Relaxed crystal structures

RhZn4 (I4/m), relaxed in r2SCAN:
{"group": "I4/m", "cell": {"a": 6.085, "c": 3.677}, "sites": [["Rh", "2a", 0, 0, 0], ["Zn", "8h", 0.2048, 0.3981, 0]]}

Rh2AgZn3 (Cmmm), relaxed in r2SCAN:
{"group": "Cmmm", "cell": {"a": 4.226, "b": 12.736, "c": 3.096}, "sites": [["Rh", "4i", 0, 0.3398, 0], ["Ag", "2a", 0, 0, 0], ["Zn", "2c", 0.5, 0, 0.5], ["Zn", "4j", 0, 0.1771, 0.5]]}

Rh2AgZn3 (P4/mmm), relaxed in r2SCAN:
{"group": "P4/mmm", "cell": {"a": 3.062, "c": 8.955}, "sites": [["Ag", "1a", 0, 0, 0], ["Rh", "2g", 0, 0, 0.3356], ["Zn", "2h", 0.5, 0.5, 0.1868], ["Zn", "1d", 0.5, 0.5, 0.5]]}

Rh3AuZn4 (Pmmm), relaxed in r2SCAN:
{"group": "Pmmm", "cell": {"a": 3.117, "b": 4.202, "c": 8.41}, "sites": [["Rh", "1a", 0, 0, 0], ["Rh", "2r", 0, 0.5, 0.2542], ["Au", "1c", 0, 0, 0.5], ["Zn", "1f", 0.5, 0.5, 0], ["Zn", "1h", 0.5, 0.5, 0.5], ["Zn", "2s", 0.5, 0, 0.2382]]}

Rh2Zn5 (R-3m), relaxed in r2SCAN:
{"group": "R-3m", "cell": {"a": 4.21, "c": 18.726}, "sites": [["Rh", "6c", 0, 0, 0.2783], ["Zn", "3a", 0, 0, 0], ["Zn", "6c", 0, 0, 0.1387], ["Zn", "6c", 0, 0, 0.4184]]}

Rh5AgZn6 (Immm), relaxed in r2SCAN:
{"group": "Immm", "cell": {"a": 4.235, "b": 6.053, "c": 12.703}, "sites": [["Rh", "2a", 0, 0, 0], ["Rh", "4i", 0, 0, 0.3396], ["Rh", "4j", 0.5, 0, 0.168], ["Ag", "2d", 0.5, 0, 0.5], ["Zn", "4h", 0, 0.2639, 0.5], ["Zn", "8l", 0, 0.2427, 0.171]]}

Rh3Zn5 (Cmmm), relaxed in r2SCAN:
{"group": "Cmmm", "cell": {"a": 6.336, "b": 8.146, "c": 4.15}, "sites": [["Rh", "2a", 0, 0, 0], ["Rh", "4j", 0, 0.2715, 0.5], ["Zn", "2b", 0.5, 0, 0], ["Zn", "4e", 0.25, 0.25, 0], ["Zn", "4h", 0.2249, 0, 0.5]]}

RhZn5 (Immm), relaxed in r2SCAN:
{"group": "Immm", "cell": {"a": 4.205, "b": 5.232, "c": 7.395}, "sites": [["Rh", "2a", 0, 0, 0], ["Zn", "2d", 0.5, 0, 0.5], ["Zn", "8l", 0, 0.2507, 0.3351]]}
